Relaxed structures: Fm-3m Na2S(111) on R-3m NaLuS2(10-14)

7 cells of Na2S(111) on 4 of NaLuS2(10-14), with [1-21] along [1-210]; the film is strained by −1.2% and −2.5% in the plane and +1.3% along its normal. The learned potential PET-MAD placed the film on the substrate, for up to three pairs of terminations. DFT then relaxed up to 6 Å on each side of the interface, with the rest of the substrate held and the rest of the film rigid, and the same atoms of each slab alone.

The interface (28 Lu, 98 Na and 91 S atoms), relaxed in r2SCAN+rVV10:
217
Lattice="-7.7297 0 0 -3.8648 -15.8331 0 0 0 50.4" pbc="T T F"
S -9.658 -9.2 7.114
S -5.793 -9.2 7.114
S -5.793 -1.284 7.114
S -1.929 -1.284 7.114
Na -7.726 -11.306 7.23
Na -3.861 -11.306 7.23
Na -7.726 -3.39 7.23
Na -3.861 -3.39 7.23
S -9.66 -13.504 7.342
S -5.795 -13.504 7.342
S -5.795 -5.587 7.342
S -1.93 -5.587 7.342
Lu -7.728 -15.393 7.442
Lu -3.863 -15.393 7.442
Lu -7.728 -7.476 7.442
Lu -3.863 -7.476 7.442
S -7.728 -15.254 10.011
S -3.864 -15.254 10.011
Lu -9.661 -13.367 10.014
Lu -5.797 -13.367 10.014
Na -9.662 -9.455 9.995
Na -5.797 -9.455 9.995
S -7.728 -7.337 10.011
S -3.864 -7.337 10.011
Lu -5.797 -5.45 10.014
Lu -1.932 -5.45 10.014
Na -5.797 -1.538 9.995
Na -1.933 -1.538 9.995
S -7.729 -11.533 10.111
S -3.864 -11.533 10.111
S -7.729 -3.616 10.111
S -3.864 -3.616 10.111
S -9.662 -13.355 12.709
S -5.797 -13.355 12.709
S -5.797 -5.439 12.709
S -1.932 -5.439 12.709
Na -7.73 -15.464 12.797
Na -3.865 -15.464 12.797
Lu -7.73 -11.505 12.797
Lu -3.865 -11.505 12.797
Na -7.73 -7.547 12.797
Na -3.865 -7.547 12.797
Lu -7.73 -3.589 12.797
Lu -3.865 -3.589 12.797
S -9.662 -9.656 12.886
S -5.797 -9.656 12.886
S -5.797 -1.739 12.886
S -1.932 -1.739 12.886
S -7.73 -11.468 15.474
S -3.865 -11.468 15.474
S -7.73 -3.552 15.474
S -3.865 -3.552 15.474
Na -9.662 -13.577 15.562
Na -5.797 -13.577 15.562
Lu -9.662 -9.619 15.562
Lu -5.797 -9.619 15.562
Na -5.797 -5.66 15.562
Na -1.932 -5.66 15.562
Lu -5.797 -1.702 15.562
Lu -1.932 -1.702 15.562
S -7.73 -15.685 15.65
S -3.865 -15.685 15.65
S -7.73 -7.769 15.65
S -3.865 -7.769 15.65
S -9.662 -9.582 18.238
S -5.797 -9.582 18.238
S -5.797 -1.665 18.238
S -1.932 -1.665 18.238
Lu -7.73 -15.648 18.326
Lu -3.865 -15.648 18.326
Na -7.73 -11.69 18.326
Na -3.865 -11.69 18.326
Lu -7.73 -7.732 18.326
Lu -3.865 -7.732 18.326
Na -7.73 -3.774 18.326
Na -3.865 -3.774 18.326
S -9.662 -13.799 18.415
S -5.797 -13.799 18.415
S -5.797 -5.882 18.415
S -1.932 -5.882 18.415
S -7.73 -15.621 20.996
S -3.867 -15.601 20.993
S -7.733 -7.704 21.006
S -3.863 -7.69 20.979
Lu -9.644 -13.773 21.089
Lu -5.818 -13.768 21.099
S -3.871 -11.905 21.096
Na -9.62 -9.816 21.062
Na -5.847 -9.805 21.141
Lu -5.832 -5.862 21.113
Lu -1.897 -5.853 21.073
S -3.87 -4.012 21.087
Na -5.837 -1.896 21.125
Na -1.893 -1.896 21.063
S -7.73 -11.95 21.243
S -7.726 -4.013 21.23
Lu -3.862 -11.736 23.637
Lu -3.856 -3.923 23.617
Na -3.792 -7.942 23.694
S -1.94 -5.777 23.745
Na -3.869 -15.829 23.836
S -9.727 -13.713 23.76
S -5.745 -13.675 23.794
S -9.642 -10.053 23.842
S -5.787 -5.78 23.808
S -1.958 -2.125 23.835
Na -3.825 -0.096 23.77
Lu -7.746 -11.903 24.002
S -5.818 -10.055 24.015
Na -7.763 -7.962 23.953
Lu -7.739 -3.872 24.003
S -5.758 -2.159 23.992
Na -9.344 -14.871 26.293
Na -5.448 -8.162 26.316
Na -1.658 -5.96 26.414
Na -1.627 -1.292 26.384
Na -5.34 -12.701 26.457
Na -9.39 -10.146 26.484
Na -5.347 -3.427 26.516
S -7.977 -12.475 26.86
S -7.983 -3.659 26.904
S -4.112 -14.928 27.35
S -7.992 -8.05 27.338
S -4.118 -10.413 27.416
S -4.133 -5.781 27.353
S -4.108 -1.201 27.434
Na -6.713 -14.81 28.239
Na -10.511 -12.635 28.225
Na -6.706 -10.32 28.194
Na -6.7 -5.83 28.187
Na -2.802 -3.541 28.24
Na -6.71 -1.301 28.236
Na -2.904 -8.068 28.338
Na -4.106 -14.873 30.117
Na -7.963 -12.564 30.107
Na -4.108 -10.363 30.145
Na -7.976 -8.064 30.113
Na -4.114 -5.792 30.126
Na -7.962 -3.574 30.087
Na -4.103 -1.266 30.151
S -6.697 -14.818 31.071
S -10.526 -12.614 31.066
S -6.703 -10.341 31.066
S -2.832 -8.071 31.115
S -6.698 -5.796 31.064
S -2.8 -3.539 31.068
S -6.706 -1.315 31.069
Na -9.273 -14.856 32.05
Na -5.408 -12.594 32.05
Na -9.273 -10.332 32.05
Na -5.408 -8.07 32.05
Na -1.544 -5.809 32.05
Na -5.408 -3.547 32.05
Na -1.544 -1.285 32.05
Na -6.682 -14.857 33.909
Na -10.547 -12.596 33.909
Na -6.682 -10.334 33.909
Na -2.817 -8.072 33.909
Na -6.682 -5.81 33.909
Na -2.817 -3.548 33.909
Na -6.682 -1.286 33.909
S -9.266 -14.856 34.873
S -5.401 -12.594 34.873
S -9.266 -10.333 34.873
S -5.401 -8.071 34.873
S -1.537 -5.809 34.873
S -5.401 -3.547 34.873
S -1.537 -1.285 34.873
Na -4.12 -14.856 35.836
Na -7.985 -12.594 35.836
Na -4.12 -10.332 35.836
Na -7.985 -8.07 35.836
Na -4.12 -5.809 35.836
Na -7.985 -3.547 35.836
Na -4.12 -1.285 35.836
Na -9.259 -14.857 37.695
Na -5.394 -12.596 37.695
Na -9.259 -10.334 37.695
Na -5.394 -8.072 37.695
Na -1.529 -5.81 37.695
Na -5.394 -3.548 37.695
Na -1.529 -1.286 37.695
S -4.113 -14.856 38.659
S -7.978 -12.594 38.659
S -4.113 -10.333 38.659
S -7.978 -8.071 38.659
S -4.113 -5.809 38.659
S -7.978 -3.547 38.659
S -4.113 -1.285 38.659
Na -6.703 -14.859 39.617
Na -10.568 -12.597 39.617
Na -6.703 -10.336 39.617
Na -2.838 -8.074 39.617
Na -6.703 -5.812 39.617
Na -2.838 -3.55 39.617
Na -6.703 -1.288 39.617
Na -4.095 -14.852 41.459
Na -7.96 -12.59 41.459
Na -4.095 -10.328 41.459
Na -7.96 -8.066 41.459
Na -4.095 -5.804 41.459
Na -7.96 -3.542 41.459
Na -4.095 -1.28 41.459
S -6.681 -14.855 42.462
S -10.546 -12.594 42.462
S -6.681 -10.332 42.462
S -2.816 -8.07 42.462
S -6.681 -5.808 42.462
S -2.816 -3.546 42.462
S -6.681 -1.284 42.462
Na -9.268 -14.856 43.357
Na -5.403 -12.594 43.357
Na -9.268 -10.333 43.357
Na -5.403 -8.071 43.357
Na -1.538 -5.809 43.357
Na -5.403 -3.547 43.357
Na -1.538 -1.285 43.357

The strained slab of Fm-3m Na2S(111) alone (70 Na and 35 S atoms), relaxed in r2SCAN+rVV10:
105
Lattice="-7.7297 0 0 -3.8648 -15.8331 0 0 0 30.24" pbc="T T F"
Na -5.401 -12.593 6.646
Na -9.266 -10.331 6.65
Na -9.267 -14.858 6.653
Na -5.399 -8.071 6.653
Na -1.535 -5.81 6.653
Na -5.399 -3.545 6.653
Na -1.53 -1.283 6.655
S -4.12 -14.852 7.544
S -7.984 -12.591 7.541
S -4.12 -10.331 7.548
S -7.984 -8.069 7.545
S -4.119 -5.807 7.545
S -7.983 -3.545 7.545
S -4.117 -1.283 7.547
Na -6.703 -14.855 8.541
Na -10.569 -12.593 8.545
Na -6.702 -10.331 8.544
Na -2.838 -8.07 8.543
Na -6.703 -5.808 8.543
Na -2.837 -3.549 8.543
Na -6.702 -1.283 8.542
Na -4.108 -14.857 10.373
Na -7.969 -12.592 10.366
Na -4.106 -10.333 10.373
Na -7.971 -8.069 10.378
Na -4.105 -5.808 10.372
Na -7.97 -3.545 10.375
Na -4.104 -1.283 10.374
S -6.689 -14.855 11.338
S -10.552 -12.594 11.338
S -6.688 -10.332 11.341
S -2.825 -8.069 11.338
S -6.69 -5.807 11.339
S -2.824 -3.547 11.34
S -6.689 -1.284 11.336
Na -9.274 -14.854 12.287
Na -5.41 -12.592 12.287
Na -9.274 -10.331 12.287
Na -5.41 -8.069 12.287
Na -1.545 -5.807 12.287
Na -5.41 -3.545 12.287
Na -1.545 -1.283 12.287
Na -6.683 -14.856 14.146
Na -10.548 -12.594 14.146
Na -6.683 -10.332 14.146
Na -2.818 -8.07 14.146
Na -6.683 -5.808 14.146
Na -2.818 -3.546 14.146
Na -6.683 -1.284 14.146
S -9.267 -14.854 15.111
S -5.402 -12.593 15.111
S -9.267 -10.331 15.111
S -5.402 -8.069 15.111
S -1.538 -5.807 15.111
S -5.402 -3.545 15.111
S -1.538 -1.283 15.111
Na -4.121 -14.854 16.073
Na -7.986 -12.592 16.073
Na -4.121 -10.331 16.073
Na -7.986 -8.069 16.073
Na -4.121 -5.807 16.073
Na -7.986 -3.545 16.073
Na -4.121 -1.283 16.073
Na -9.26 -14.856 17.932
Na -5.395 -12.594 17.932
Na -9.26 -10.332 17.932
Na -5.395 -8.07 17.932
Na -1.53 -5.808 17.932
Na -5.395 -3.546 17.932
Na -1.53 -1.284 17.932
S -4.114 -14.854 18.897
S -7.979 -12.593 18.897
S -4.114 -10.331 18.897
S -7.979 -8.069 18.897
S -4.114 -5.807 18.897
S -7.979 -3.545 18.897
S -4.114 -1.283 18.897
Na -6.704 -14.857 19.855
Na -10.569 -12.596 19.855
Na -6.704 -10.334 19.855
Na -2.839 -8.072 19.855
Na -6.704 -5.81 19.855
Na -2.839 -3.548 19.855
Na -6.704 -1.286 19.855
Na -4.096 -14.85 21.697
Na -7.961 -12.588 21.697
Na -4.096 -10.326 21.697
Na -7.961 -8.064 21.697
Na -4.096 -5.803 21.697
Na -7.961 -3.541 21.697
Na -4.096 -1.279 21.697
S -6.682 -14.854 22.699
S -10.547 -12.592 22.699
S -6.682 -10.33 22.699
S -2.817 -8.068 22.699
S -6.682 -5.806 22.699
S -2.817 -3.544 22.699
S -6.682 -1.282 22.699
Na -9.269 -14.854 23.594
Na -5.404 -12.593 23.594
Na -9.269 -10.331 23.594
Na -5.404 -8.069 23.594
Na -1.539 -5.807 23.594
Na -5.404 -3.545 23.594
Na -1.539 -1.283 23.594
